Relaxed structures: amorphous SiO2/HfO2 with an oxide layer of 75% Ra and 25% Po

Each slab has the added oxide between SiO2 below and HfO2 above. Learned potentials melted, quenched and relaxed it. DFT then relaxed only its middle, for up to 12 steps.

A slab (Hf24O106Po2Ra6Si24), relaxed in r2SCAN:
162
Lattice="10.5 0 0 0 10.5 0 0 0 30" pbc="T T F"
O 1.726 0.815 5.218
O 8.563 4.352 5.272
O 9.904 9.843 5.34
O 4.494 1.259 5.417
O 8.873 7.211 5.352
O 7.326 1.817 5.543
O 9.898 2.016 5.577
O 2.766 3.223 5.6
O 5.592 3.574 5.824
Si 0.227 0.651 5.881
Si 2.967 1.622 5.911
Si 8.208 5.837 5.928
O 6.58 5.995 5.881
Si 8.563 2.838 5.958
Si 5.797 2.002 6.085
O 1.761 5.754 6.104
Si 9.53 8.482 6.167
Si 2.728 4.519 6.553
Si 5.654 4.928 6.689
O 0.451 7.987 6.721
O 4.114 5.325 6.815
Si 1.43 6.865 7.255
O 8.553 8.902 7.381
O 0.432 0.506 7.496
O 2.876 1.287 7.505
O 8.64 5.703 7.499
O 8.455 3.114 7.572
O 5.712 1.647 7.656
O 2.737 7.598 7.886
O 2.188 3.916 7.969
O 4.39 9.738 7.955
O 6.353 4.644 8.135
Si 7.969 4.474 8.346
Si 1.719 0.686 8.48
O 0.811 6.047 8.507
Si 5.35 0.389 8.597
Si 3.325 8.806 8.733
O 6.681 10.021 8.798
Si 8.082 9.222 8.878
O 2.079 9.761 9.117
Si 1.843 4.967 9.237
O 7.668 7.835 9.72
O 1.482 1.602 9.786
O 8.604 4.383 9.778
O 3.211 5.656 9.752
O 9.214 9.862 9.836
O 4.719 1.081 9.91
O 3.983 8.218 10.055
O 1.137 4.366 10.57
O 5.616 6.331 10.581
Si 4.019 6.723 10.699
Si 6.939 7.144 10.996
Si 1.584 1.08 11.321
Si 8.296 4.468 11.323
Si 9.412 10.25 11.4
Si 4.452 1.531 11.458
O 8.559 1.127 11.563
O 0.506 10.42 11.645
O 7.182 3.376 11.736
O 7.888 5.977 11.699
O 3.069 0.642 11.823
O 4.145 2.979 12.005
Si 0.76 3.926 12.081
O 5.896 1.066 12.166
O 1.038 2.315 12.224
O 9.619 4.123 12.186
O 3.53 6.764 12.189
O 6.647 8.167 12.224
Si 7.325 1.844 12.31
O 8.963 9.22 12.561
Si 7.669 8.654 13.425
O 1.324 4.502 13.454
Ra 3.964 4.965 13.697
O 7.668 2.02 13.88
O 8.057 7.461 14.44
O 7.014 9.801 14.376
Ra 8.701 4.813 14.699
Po 5.894 1.772 15.023
Ra 1.596 2.063 14.986
O 6.178 3.704 15.427
Po 5.55 8.105 15.743
O 9.603 2.506 15.779
O 4.387 6.545 16.181
O 3.943 1.981 16.353
O 4.275 9.473 16.548
Ra 8.788 10.028 16.457
O 6.504 0.933 16.803
O 6.869 8.165 17.299
O 0.816 4.247 17.495
O 0.833 1.278 17.598
Hf 10.029 2.736 17.647
Hf 4.516 0.646 17.697
Ra 5.016 4.494 17.793
Ra 2.022 8.034 18.299
O 8.316 2.472 18.871
O 3.102 10.486 18.938
O 5.284 2.11 19.076
O 0.169 6.24 19.232
O 8.145 9.967 19.17
O 5.675 6.593 19.286
O 5.578 9.953 19.264
Hf 1.392 4.618 19.431
Hf 6.747 8.258 19.405
O 0.423 9.894 19.387
O 3.046 5.743 19.491
O 0.265 2.827 19.63
O 2.788 3.012 19.585
Hf 1.513 1.115 19.699
Hf 7.049 1.088 19.662
O 8.358 7.843 20.475
O 3.207 8.178 20.649
O 8.411 4.663 20.842
Hf 4.404 6.48 20.816
Hf 9.611 9.727 20.829
Hf 4.286 2.637 20.881
Hf 9.616 6.318 20.904
Hf 4.181 9.863 20.887
Hf 9.294 2.926 20.975
O 3.013 1.006 21.224
O 8.275 1.159 21.195
O 5.052 4.514 21.21
O 5.646 1.086 21.348
O 5.683 8.225 21.304
O 0.311 0.996 21.373
O 0.514 4.648 21.355
O 0.208 8.089 21.431
O 4.427 2.837 23.008
O 9.677 2.837 23.002
O 4.425 6.339 23.009
O 9.675 6.338 23.003
O 4.423 9.838 23.009
O 9.674 9.836 23.003
O 1.706 2.837 23.202
O 6.954 2.838 23.206
O 1.704 6.337 23.202
O 6.952 6.34 23.206
O 1.702 9.838 23.203
O 6.952 9.838 23.206
Hf 0.592 1.088 23.486
Hf 5.841 1.089 23.494
Hf 0.593 4.586 23.487
Hf 5.842 4.588 23.492
Hf 0.59 8.087 23.487
Hf 5.839 8.089 23.495
Hf 3.177 2.836 24.592
Hf 8.43 2.837 24.59
Hf 3.175 6.336 24.593
Hf 8.428 6.338 24.59
Hf 3.174 9.837 24.593
Hf 8.428 9.837 24.59
O 2.03 1.088 25.015
O 4.472 1.087 24.965
O 7.282 1.088 25.019
O 9.723 1.088 24.958
O 2.031 4.587 25.017
O 4.472 4.587 24.963
O 7.284 4.59 25.018
O 9.724 4.585 24.958
O 2.03 8.087 25.015
O 4.471 8.087 24.968
O 7.283 8.089 25.019
O 9.723 8.088 24.961

A slab (Hf24O106Po2Ra6Si24), relaxed in r2SCAN:
162
Lattice="10.5 0 0 0 10.5 0 0 0 30" pbc="T T F"
O 9.453 1.031 5.341
O 0.976 9.902 5.333
O 2.692 1.472 5.353
O 9.105 8.671 5.54
O 3.424 9.337 5.526
O 3.265 4.152 5.576
O 4.354 6.725 5.599
O 8.498 3.562 5.722
Si 9.963 10.041 5.852
Si 2.359 10.477 5.948
O 0.69 3.065 5.971
O 5.934 4.643 6.011
Si 9.647 2.476 6.136
Si 2.338 2.895 6.103
O 8.193 6.123 6.066
Si 4.397 5.188 6.214
Si 4.208 8.184 6.346
Si 7.524 4.675 6.451
O 5.645 8.907 6.624
Si 8.807 7.499 6.673
O 10.143 7.243 7.536
O 9.979 10.101 7.474
O 2.252 0.192 7.58
O 9.347 2.107 7.699
O 2.799 2.696 7.66
O 3.351 7.867 7.699
O 7.481 0.161 7.826
O 3.961 5.355 7.782
O 7.769 8.031 7.779
Si 6.704 9.219 7.809
O 7.533 4.379 8.037
Si 9.003 0.622 8.256
Si 2.952 1.328 8.524
Si 3.072 6.487 8.534
O 1.5 6.109 8.668
O 4.458 0.77 8.788
Si 0.158 6.894 8.979
O 5.891 9.08 9.183
Si 6.979 4.33 9.607
O 9.591 5.924 9.691
O 2.091 1.548 9.844
O 9.434 0.657 9.865
O 0.479 8.137 9.941
Si 5.056 10.264 9.939
O 3.6 6.726 10.037
O 5.688 3.457 10.179
O 0.639 3.879 10.161
O 6.635 5.846 10.157
O 8.335 3.741 10.341
Si 9.716 4.562 10.53
O 3.777 9.422 10.585
Si 1.687 2.791 10.771
O 5.915 0.53 10.971
Si 3.681 7.917 11.131
O 3.097 3.486 11.255
Si 10.019 0.752 11.423
Si 0.72 8.401 11.517
Si 4.776 3.519 11.593
Si 6.13 6.252 11.665
O 0.495 9.967 11.741
O 0.655 2.006 11.793
O 5.119 7.543 11.874
O 2.232 7.888 11.954
O 9.719 4.999 12.11
O 5.252 4.989 12.211
O 10.081 7.597 12.373
O 7.534 6.57 12.483
O 8.933 0.967 12.552
O 4.946 2.503 12.828
Si 9.124 6.363 12.834
Ra 6.466 0.019 13.285
Po 2.965 1.704 13.987
Ra 9.834 3.019 14.154
O 3.721 10.448 14.254
O 9.397 6.068 14.382
O 1.748 4.454 15.028
Po 1.712 6.431 15.189
O 1.32 1.67 15.347
O 6.161 9.099 15.502
O 3.796 2.391 15.712
O 6.844 6.4 15.809
O 3.473 6.846 16.045
O 8.367 4.019 16.116
Ra 5.658 4.116 16.209
Hf 8.814 6.041 16.377
Si 6.733 7.934 16.391
O 0.362 6.615 16.687
O 8.352 8.057 16.728
Hf 2.04 3.099 16.824
Ra 4.205 10.239 17.016
O 0.205 3.53 17.375
O 2.947 4.778 17.627
Ra 10.257 9.703 17.701
O 5.771 7.817 17.778
Hf 8.81 3.244 18.022
O 6.89 2.671 18.088
Hf 3.948 6.565 18.08
O 2.196 1.711 18.274
O 8.53 5.346 18.349
O 2.646 8.247 18.354
O 6.59 10.464 18.388
O 9.347 1.408 18.848
O 5.402 5.278 18.848
O 8.575 8.491 19.4
O 4.551 1.27 19.579
Ra 0.961 5.169 19.601
Hf 6.581 8.919 19.568
Hf 6.404 1.545 19.678
O 3.444 6.459 20.108
O 4.712 8.904 20.124
Hf 2.732 1.736 20.192
O 8.884 3.498 20.151
Hf 7.829 5.262 20.286
Hf 2.832 8.54 20.346
O 3.45 3.584 20.48
Hf 4.72 4.991 20.698
Hf 9.736 1.709 20.803
O 0.968 2.751 20.845
O 1.075 7.516 20.849
O 2.096 10.375 20.823
O 6.398 3.565 20.931
O 9.315 6.33 20.857
O 6.481 6.647 20.977
Hf 9.636 8.286 21.014
O 9.995 10.277 20.971
O 6.902 10.462 20.957
O 2.862 1.59 22.613
O 8.113 1.589 22.615
O 2.862 5.084 22.611
O 8.111 5.086 22.616
O 2.86 8.589 22.608
O 8.11 8.587 22.614
O 0.334 1.593 22.809
O 5.584 1.585 22.803
O 0.332 5.088 22.807
O 5.583 5.082 22.808
O 0.333 8.589 22.809
O 5.582 8.583 22.805
Hf 1.452 3.34 23.097
Hf 6.702 3.334 23.096
Hf 1.447 6.838 23.093
Hf 6.698 6.834 23.096
Hf 1.448 10.34 23.095
Hf 6.699 10.335 23.096
Hf 4.116 1.584 24.197
Hf 9.365 1.589 24.2
Hf 4.113 5.081 24.197
Hf 9.364 5.086 24.2
Hf 4.111 8.583 24.194
Hf 9.361 8.587 24.199
O 0.013 3.34 24.626
O 2.821 3.338 24.572
O 5.263 3.33 24.622
O 8.07 3.337 24.573
O 0.009 6.836 24.622
O 2.817 6.839 24.564
O 5.258 6.832 24.62
O 8.066 6.84 24.571
O 0.009 10.339 24.62
O 2.818 10.335 24.568
O 5.26 10.334 24.618
O 8.068 10.338 24.571

A slab (Hf24O106Po2Ra6Si24), relaxed in r2SCAN:
162
Lattice="10.5 0 0 0 10.5 0 0 0 30" pbc="T T F"
O 9.097 1.572 5.245
O 8.231 4.339 5.334
O 7.171 6.848 5.335
O 8.261 9.441 5.391
O 0.413 10.182 5.634
Si 9.341 0.075 5.896
Si 8.939 3.014 6.037
O 5.529 4.785 6.006
Si 7.1 5.345 6.016
Si 7.196 8.347 6.023
O 5.653 8.899 6.041
O 3.192 10.084 5.986
O 5.599 0.946 6.219
O 10.487 3.394 6.548
O 2.897 3.779 6.458
Si 4.717 10.113 6.606
Si 1.708 10.411 6.618
O 1.726 1.472 7.057
O 7.702 2.66 7.061
Si 1.526 3.075 7.122
Si 4.393 4.19 7.064
Si 6.295 1.896 7.358
O 9.164 0.213 7.514
O 7.541 5.536 7.575
O 7.702 8.119 7.552
O 5.116 2.912 7.76
O 1.435 9.415 7.874
O 4.487 10.1 8.215
O 4.138 5.215 8.297
O 6.744 0.899 8.549
Si 7.386 6.855 8.519
O 1.603 3.578 8.655
Si 8.28 0.438 8.834
O 5.848 6.997 9.018
O 9.027 1.784 9.363
O 10.371 5.437 9.403
Si 1.412 9.358 9.51
Si 5.015 5.668 9.585
O 8.522 7.078 9.606
Si 4.444 10.397 9.821
Si 0.941 4.34 9.874
O 5.733 4.228 10.01
O 0.754 7.881 9.95
O 2.901 9.818 10.123
O 8.003 9.919 10.089
O 0.331 10.387 10.121
Si 10.002 6.82 10.183
O 4.673 1.52 10.378
O 5.51 9.556 10.677
Si 9.426 2.411 10.764
O 0.373 3.137 10.784
O 1.909 5.184 10.809
O 4.237 6.113 10.932
Si 5.169 3.019 10.971
O 8.402 3.607 11.078
Si 7.038 9.446 11.371
O 3.783 3.588 11.646
Si 10.355 10.348 11.722
Si 3.206 5.146 11.78
O 9.669 6.567 11.768
O 7.168 7.885 11.83
O 9.523 1.278 11.898
O 6.225 2.981 12.236
O 9.379 9.217 12.232
Si 7.599 3.899 12.461
O 7.353 5.492 12.55
Si 8.231 6.916 12.642
O 1.206 10.295 12.581
O 6.809 10.303 12.779
Ra 3.137 1.253 13.193
O 2.74 5.523 13.234
Po 0.177 4.239 13.495
Ra 1.034 7.861 13.648
O 8.592 3.449 13.677
O 1 2.511 13.807
O 8.674 7.249 14.14
Po 6.079 9.422 14.636
Ra 9.399 1.018 14.859
O 0.458 4.948 15.266
O 6.75 0.479 15.559
O 1.511 10.095 15.663
O 3.25 1.728 15.826
O 2.198 7.213 15.946
O 4.451 9.682 15.957
Ra 3.232 4.666 16.418
Si 1.941 0.957 16.457
O 0.795 2.013 16.705
O 5.553 2.858 16.711
O 8.735 2.358 16.879
Ra 10.037 6.667 16.985
Hf 2.667 8.696 17.058
Hf 4.793 1.149 17.209
O 2.619 0.306 17.832
Hf 7.223 3.02 17.925
O 8.842 4.596 17.998
O 1.215 4.493 18.056
Hf 10.238 3.01 18.203
O 4.145 8.161 18.239
O 6.427 1.018 18.427
O 1.445 8.258 18.59
O 6.543 4.743 18.841
O 4.088 1.828 19.039
O 9.298 9.447 18.997
O 3.655 4.721 19.223
Ra 6.774 8.157 19.244
O 0.414 1.353 19.335
O 8.439 2.523 19.54
O 9.465 6.752 19.731
Hf 2.355 1.038 19.922
Hf 1.804 4.728 19.981
Hf 8.588 4.978 20.03
O 10.368 4.067 20.113
Hf 9.071 0.572 20.183
Hf 3.33 8.179 20.156
Hf 0.082 8.389 20.233
Hf 5.59 1.088 20.335
O 4.331 10.015 20.275
Hf 5.276 4.917 20.379
O 4.664 6.832 20.556
O 2.142 2.866 20.742
O 1.746 6.688 20.692
O 1.859 9.707 20.698
O 7.148 10.318 20.702
O 6.07 2.991 20.813
O 7.07 6.114 20.83
O 10.006 9.926 21.379
O 3.231 1.198 22.372
O 8.483 1.205 22.379
O 3.233 4.702 22.373
O 8.483 4.696 22.379
O 3.232 8.2 22.377
O 8.482 8.2 22.378
O 0.704 1.199 22.568
O 5.955 1.201 22.568
O 0.705 4.701 22.57
O 5.955 4.699 22.572
O 0.704 8.2 22.571
O 5.956 8.199 22.573
Hf 1.819 2.95 22.854
Hf 7.073 2.95 22.864
Hf 7.069 6.449 22.862
Hf 1.821 6.451 22.86
Hf 1.82 9.95 22.858
Hf 7.07 9.951 22.859
Hf 4.483 1.198 23.958
Hf 9.736 1.2 23.962
Hf 4.483 4.698 23.96
Hf 9.736 4.699 23.963
Hf 4.484 8.198 23.961
Hf 9.735 8.199 23.962
O 3.189 2.951 24.327
O 8.44 2.953 24.342
O 3.189 6.45 24.335
O 8.44 6.451 24.335
O 3.189 9.954 24.333
O 8.44 9.953 24.333
O 0.383 2.949 24.383
O 5.631 2.947 24.386
O 0.382 6.45 24.386
O 5.631 6.448 24.386
O 5.63 9.949 24.383
O 0.382 9.95 24.386

A slab (Hf24O106Po2Ra6Si24), relaxed in r2SCAN:
162
Lattice="10.5 0 0 0 10.5 0 0 0 30" pbc="T T F"
O 8.393 4.509 5.272
O 8.244 7.063 5.262
O 7.973 9.884 5.346
O 0.347 5.81 5.483
O 7.394 2.097 5.614
O 5.726 4.216 5.747
O 3.001 4.612 5.776
Si 9.213 5.822 5.798
O 9.852 1.128 5.95
Si 8.248 0.815 6.123
Si 7.237 3.66 6.051
Si 8.273 8.459 6.103
O 0.649 3.451 6.194
Si 1.443 4.853 6.286
O 4.195 2.248 6.383
Si 4.308 3.884 6.47
O 9.821 8.393 6.54
Si 0.405 1.994 6.83
O 1.873 1.411 7.081
O 9.158 5.789 7.425
O 1.326 9.439 7.35
Si 3.43 1.327 7.471
O 7.431 8.527 7.519
O 3.8 10.243 7.575
O 7.784 0.582 7.676
O 7.485 3.846 7.663
O 1.698 5.361 7.817
Si 0.031 8.687 7.943
O 4.382 4.26 8.074
O 3.086 7.684 8.137
O 10.147 2.132 8.226
Si 2.68 9.255 8.198
Si 8.338 4.94 8.521
Si 7.905 9.722 8.557
Si 1.965 6.646 8.756
O 0.535 7.417 8.813
O 3.798 1.893 8.943
O 9.495 9.501 8.887
Si 4.544 3.244 9.356
O 9.526 4.269 9.414
O 7.449 5.826 9.494
O 5.981 2.498 9.645
Si 9.963 2.748 9.704
O 2.641 9.497 9.854
O 7.059 10.253 9.852
O 2.461 6.246 10.221
Si 6.133 1.038 10.454
O 8.793 2.04 10.608
O 0.819 2.438 10.557
O 3.73 3.93 10.566
O 4.704 0.328 10.721
Si 7.371 5.801 11.126
Si 3.802 9.549 11.084
O 4.803 8.262 11.221
Si 2.824 5.081 11.284
O 5.897 5.205 11.469
O 7.361 7.4 11.526
Ra 0.158 10.1 11.726
O 1.411 4.551 11.845
O 6.511 1.617 11.898
O 8.436 4.862 11.864
Si 1.158 2.972 12.118
Si 6.041 8.031 12.285
O 2.975 9.73 12.446
Po 8.209 2.719 12.498
O 3.601 5.596 12.595
O 2.387 2.241 12.79
Si 5.187 5.409 12.935
O 6.381 9.465 12.906
O 10.296 2.688 12.956
O 8.538 0.62 13.182
O 5.686 6.897 13.411
Po 4.427 2.019 13.922
O 5.462 4.184 13.92
O 0.988 9.674 14.02
Si 7.269 10.381 13.951
Si 2.585 9.548 14.142
O 6.293 1.067 14.565
O 3.3 0.435 14.822
O 3.292 8.303 14.796
O 7.83 9.466 15.119
Ra 10.067 1.048 15.569
O 4.181 2.602 15.8
Ra 3.192 6.045 16.279
Ra 8.456 7.281 16.58
O 1.593 3.007 16.729
O 5.784 6.571 16.684
Ra 5.407 9.561 16.665
O 1.672 10.263 16.789
Hf 2.737 1.428 16.952
Ra 6.525 3.51 17.062
O 9.403 2.613 17.694
O 9.471 10.414 17.745
O 6.833 1.02 18.122
O 4.601 4.815 18.411
O 9.941 5.055 18.445
O 4.078 1.234 18.485
O 1.765 7.973 18.508
O 4.309 8.178 18.547
O 7.016 8.179 18.518
Hf 0.715 3.388 18.577
Hf 0.706 9.768 18.57
O 1.438 1.339 18.693
Hf 5.652 6.616 18.679
O 1.963 5.154 18.787
O 7.293 5.476 18.926
O 9.755 8.11 18.861
Hf 8.786 1.305 19.093
Hf 0.522 6.57 19.341
O 7.361 2.768 19.843
Hf 5.946 1.226 19.908
Hf 8.574 4.478 20.047
Hf 3.509 4.604 20.072
Hf 8.112 8.535 20.096
Hf 2.927 1.266 20.227
O 9.974 2.921 20.231
O 2.102 3.123 20.242
Hf 3.182 8.282 20.175
O 2.037 9.945 20.25
O 9.997 10.48 20.25
O 7.468 10.392 20.362
O 4.648 2.845 20.525
O 4.43 6.507 20.507
O 9.553 6.233 20.736
O 4.605 10.326 20.735
O 1.59 7.063 20.976
O 6.848 7.597 21.511
O 9.157 8.464 21.909
O 8.551 4.286 22.061
O 3.456 4.821 22.162
Hf 9.881 10.351 22.236
O 3.474 1.442 22.321
O 6.087 1.44 22.27
O 8.794 1.544 22.299
O 5.984 4.887 22.28
O 3.524 8.291 22.286
O 0.702 4.914 22.504
Hf 0.033 6.91 22.487
Hf 4.964 3.168 22.657
Hf 5.07 6.701 22.687
O 0.774 1.255 22.829
Hf 10.132 3.112 22.764
O 0.796 8.859 23.034
Hf 4.871 10.381 23
Hf 7.645 8.123 23.359
O 5.669 8.649 23.489
Hf 7.556 4.815 23.682
O 8.949 6.547 23.695
Hf 7.424 1.501 23.835
Hf 2.25 4.917 23.807
O 8.384 10.022 23.797
Hf 2.49 8.264 23.944
Hf 2.349 1.637 23.968
O 3.597 3.238 24.197
O 6.318 3.254 24.165
O 3.675 6.529 24.206
O 6.519 6.489 24.184
O 1.22 6.672 24.248
O 8.793 3.171 24.317
O 1.119 3.247 24.369
O 3.051 10.219 24.392
O 5.808 0.558 24.575

A slab (Hf24O106Po2Ra6Si24), relaxed in r2SCAN:
162
Lattice="10.5 0 0 0 10.5 0 0 0 30" pbc="T T F"
O 4.413 2.258 5.265
O 3.94 5.146 5.315
O 2.058 3.404 5.454
O 4.41 7.723 5.569
O 2.868 0.084 5.726
O 1.858 6.798 5.724
O 5.436 10.142 5.656
Si 3.628 3.621 5.799
O 9.622 7.086 5.773
O 7.02 7.79 5.931
Si 4.308 0.776 6.013
O 0.536 1.276 5.962
Si 3.434 6.524 6.051
O 0.703 9.109 6.143
Si 5.616 8.594 6.22
O 10.113 3.799 6.294
Si 0.883 2.815 6.383
O 7.891 5.193 6.404
Si 0.564 7.515 6.401
Si 8.194 6.815 6.524
Si 1.424 10.497 6.462
O 8.135 2.381 7.115
Si 8.693 3.921 7.068
O 3.928 3.719 7.388
O 4.317 1.161 7.605
O 3.536 6.479 7.661
O 5.439 8.671 7.837
O 1.507 2.741 7.899
O 0.491 7.145 7.997
O 1.609 0.13 8.084
O 6.822 0.281 8.133
O 8.406 7.182 8.105
Si 4.563 2.6 8.342
Si 7.302 1.797 8.399
O 6.127 2.892 8.44
O 8.848 4.271 8.628
Si 1.221 1.483 8.886
Si 9.74 7.282 9.043
Si 6.03 9.64 8.987
Si 3.357 6.172 9.217
O 10.167 1.336 9.296
O 4.572 5.235 9.728
O 4.08 2.622 9.837
O 9.718 8.688 9.803
O 7.884 1.867 9.92
O 2.058 5.459 9.938
O 7.035 5.667 9.944
Si 8.513 5.011 10.025
O 3.519 7.62 9.98
O 7.085 8.949 10.011
O 4.948 10.301 10.034
O 9.693 6.122 10.133
O 1.858 1.6 10.346
Si 9.281 1.443 10.677
Si 5.745 5.371 10.83
Si 8.491 9.023 10.829
Si 3.083 2.338 11.034
O 8.458 4.171 11.339
O 8.904 10.491 11.353
Si 3.943 7.495 11.533
Si 2.072 5.16 11.567
Si 4.731 10.442 11.643
O 5.386 6.737 11.689
O 2.841 3.714 11.823
O 10.006 2.217 11.883
O 5.706 4.132 11.895
O 3.749 1.212 11.993
O 8.425 7.96 12.022
O 2.903 6.442 12.248
O 4.15 8.99 12.156
O 0.716 4.972 12.349
O 6.049 0.433 12.491
Hf 9.571 3.994 12.975
Po 6.014 2.522 13.117
O 0.205 8.002 13.421
Si 9.108 7.479 13.46
O 7.786 2.745 13.578
O 8.875 5.887 13.615
Po 0.335 10.065 13.725
O 2.223 10.172 14.173
Ra 5.87 7.525 14.431
O 8.39 8.402 14.543
O 9.868 3.67 14.903
Ra 1.693 5.882 15.547
O 3.619 8.367 15.728
O 0.224 10.18 15.714
O 6.652 5.062 15.815
Hf 8.639 4.78 16.152
O 9.801 6.241 16.323
Hf 2.346 9.662 16.32
O 2.576 3.414 16.627
O 5.976 7.573 16.942
Ra 0.284 2.104 17.082
Ra 9.081 8.587 17.194
O 3.806 5.961 17.265
O 1.539 8.258 17.366
O 8.815 3.529 17.643
Hf 5.976 5.649 17.618
Hf 4.127 7.846 17.844
O 3.519 9.848 17.973
Hf 2.884 4.128 18.363
O 7.764 5.628 18.438
O 1.226 5.171 18.573
O 8.127 10.458 18.625
O 0.916 0.182 18.697
O 4.87 4.393 18.957
O 5.486 7.127 19.265
O 2.29 2.534 19.467
Hf 1.724 9.025 19.465
Hf 8.468 3.999 19.627
O 2.992 7.422 19.634
Ra 4.785 1.275 19.851
O 0.246 7.782 19.926
O 9.844 2.413 19.968
O 7.194 2.575 19.96
Hf 8.228 0.853 20.305
Hf 1.077 6.021 20.347
Ra 7.948 7.751 20.422
Hf 0.997 1.321 20.455
Hf 4.733 5.816 20.523
O 9.852 5.102 20.822
O 2.535 10.308 20.826
O 2.864 5.05 20.898
O 6.522 5.154 20.974
O 6.647 10.235 20.972
O 9.977 10.409 20.974
O 1.172 1.108 22.581
O 4.673 1.106 22.579
O 8.174 1.106 22.579
O 1.172 6.359 22.588
O 4.672 6.357 22.583
O 8.177 6.355 22.586
O 1.175 3.833 22.781
O 4.673 3.832 22.779
O 8.176 3.83 22.779
O 1.175 9.081 22.778
O 4.675 9.08 22.776
O 8.178 9.079 22.778
Hf 2.924 4.947 23.072
Hf 6.426 4.944 23.07
Hf 9.925 4.947 23.073
Hf 2.925 10.195 23.064
Hf 6.427 10.194 23.063
Hf 9.926 10.195 23.065
Hf 1.174 2.359 24.167
Hf 4.674 2.357 24.165
Hf 8.175 2.357 24.165
Hf 1.175 7.611 24.171
Hf 4.675 7.61 24.167
Hf 8.177 7.609 24.169
O 2.927 1.064 24.535
O 6.425 1.065 24.533
O 9.922 1.063 24.538
O 2.93 6.316 24.543
O 6.422 6.316 24.538
O 9.923 6.314 24.547
O 2.923 3.505 24.595
O 6.425 3.505 24.593
O 9.925 3.504 24.595
O 2.924 8.757 24.591
O 6.426 8.757 24.59
O 9.927 8.756 24.594

A slab (Hf24O106Po2Ra6Si24), relaxed in r2SCAN:
162
Lattice="10.5 0 0 0 10.5 0 0 0 30" pbc="T T F"
O 0.461 9.756 5.279
O 0.655 1.933 5.384
O 9.621 7.134 5.474
O 3.019 0.403 5.712
O 9.746 4.379 5.778
Si 1.363 0.512 5.888
Si 9.87 8.713 5.972
O 8.379 9.39 5.962
Si 10.28 2.947 6.369
Si 9.252 5.818 6.422
O 5.738 10.232 6.391
O 7.651 5.815 6.827
O 3.642 8.702 6.83
Si 4.124 10.233 6.769
O 8.962 2.128 6.907
O 4.944 6.432 6.905
Si 7.14 9.61 7.019
O 2.16 6.698 7.368
O 0.056 8.493 7.425
O 1.25 0.537 7.505
Si 3.674 7.267 7.54
Si 6.43 6.566 7.62
O 0.745 3.134 7.684
O 6.796 8.162 7.683
O 10.139 5.967 7.778
Si 0.728 7.141 8.021
O 7.773 0.113 8.133
O 4.055 0.388 8.262
Si 8.644 1.46 8.359
Si 0.999 1.764 8.541
O 10.043 1.295 9.129
O 6.143 5.999 9.141
O 3.961 7.389 9.135
O 7.889 2.564 9.342
O 0.938 7.517 9.529
Si 4.709 0.553 9.762
O 1.94 1.744 9.848
O 4.844 2.171 9.892
O 8.198 5.176 10.143
O 6.1 10.293 10.224
O 7.435 7.949 10.326
O 4.132 4.812 10.351
Si 7.133 6.37 10.447
Si 3.788 6.434 10.466
Si 7.949 3.621 10.578
O 3.564 10.425 10.731
O 0.234 5.332 10.829
Si 4.834 3.433 10.925
Si 2.094 0.551 10.993
Si 0.835 6.815 10.95
Si 7.227 9.402 11.042
O 8.759 9.948 11.047
O 0.869 10.033 10.953
O 6.445 3.574 11.292
O 2.407 6.601 11.346
O 4.829 7.188 11.413
O 9.156 3.399 11.691
O 10.427 7.826 11.834
Si 10.122 9.484 11.848
Si 10.464 4.366 12.114
O 6.933 6.221 12.093
O 3.956 2.897 12.186
O 1.361 3.542 12.33
O 2.121 1.096 12.511
O 6.797 9.366 12.616
Si 5.433 6.514 12.761
Si 2.516 2.596 12.927
O 4.856 5.175 13.321
O 10.273 5.239 13.419
O 10.025 9.834 13.402
O 5.283 7.694 13.871
Si 6.343 8.901 14.123
Ra 7.817 4.807 14.366
O 2.781 2.699 14.507
Ra 2.517 5.681 14.536
Po 5.346 1.715 14.553
Po 9.977 7.901 14.638
O 5.662 10.189 14.888
O 1.414 7.921 15.139
O 7.463 8.231 15.064
O 7.105 2.332 15.197
O 9.311 6.298 15.998
O 5.991 5.154 16.321
O 4.739 2.199 16.37
O 9.8 8.802 16.433
O 0.872 3.903 16.532
Ra 9.191 0.909 16.645
O 3.55 7.742 16.647
Hf 2.596 2.905 16.704
O 3.473 4.574 17.064
O 8.462 3.93 17.215
Hf 7.966 7.764 17.156
Hf 1.681 8.475 17.224
O 1.326 10.465 17.161
Hf 6.55 3.522 17.361
Hf 4.602 6.278 17.478
Hf 10.11 5.097 17.606
O 7.57 9.52 17.745
Ra 4.902 10.4 17.98
O 0.787 6.891 18.091
O 6.341 7.075 18.259
O 2.683 1.918 18.371
O 6.854 1.902 18.558
O 8.808 6.575 18.628
O 10.237 1.669 18.882
O 2.584 9.164 19.035
O 5.984 4.381 19.117
O 3.664 6.473 19.131
Hf 1.317 0.477 19.191
O 0.272 4.512 19.438
O 0.015 9.271 19.59
Hf 7.144 6.038 20.031
Hf 10.488 7.376 20.033
O 5.03 9.29 20.197
Ra 3.21 4.041 20.251
Hf 6.836 2.775 20.415
Hf 10.135 2.913 20.468
O 8.208 4.346 20.459
Hf 3.689 7.97 20.471
Ra 7.635 9.706 20.484
O 1.365 1.776 20.872
O 8.525 1.738 20.994
O 5.201 1.93 20.992
O 5.399 6.685 20.997
O 1.69 7.026 20.978
O 8.64 7.095 20.992
O 3.399 3.025 22.642
O 6.901 3.026 22.642
O 10.402 3.024 22.644
O 3.402 8.276 22.64
O 6.905 8.277 22.639
O 10.405 8.277 22.638
O 3.401 0.498 22.835
O 6.903 0.5 22.836
O 10.401 0.497 22.838
O 3.402 5.749 22.837
O 6.9 5.748 22.837
O 10.399 5.749 22.838
Hf 1.651 1.613 23.126
Hf 5.152 1.613 23.124
Hf 8.653 1.614 23.127
Hf 1.651 6.862 23.122
Hf 5.151 6.864 23.123
Hf 8.649 6.862 23.124
Hf 3.401 4.276 24.227
Hf 6.899 4.276 24.226
Hf 10.4 4.276 24.228
Hf 3.401 9.527 24.224
Hf 6.902 9.527 24.224
Hf 10.401 9.524 24.225
O 5.151 0.172 24.648
O 1.651 2.981 24.599
O 5.151 2.98 24.596
O 8.652 2.982 24.599
O 1.651 5.422 24.649
O 1.651 8.231 24.593
O 5.154 8.232 24.594
O 8.652 8.231 24.595
O 1.652 0.172 24.652
O 8.651 0.173 24.653
O 5.151 5.422 24.651
O 8.647 5.422 24.652
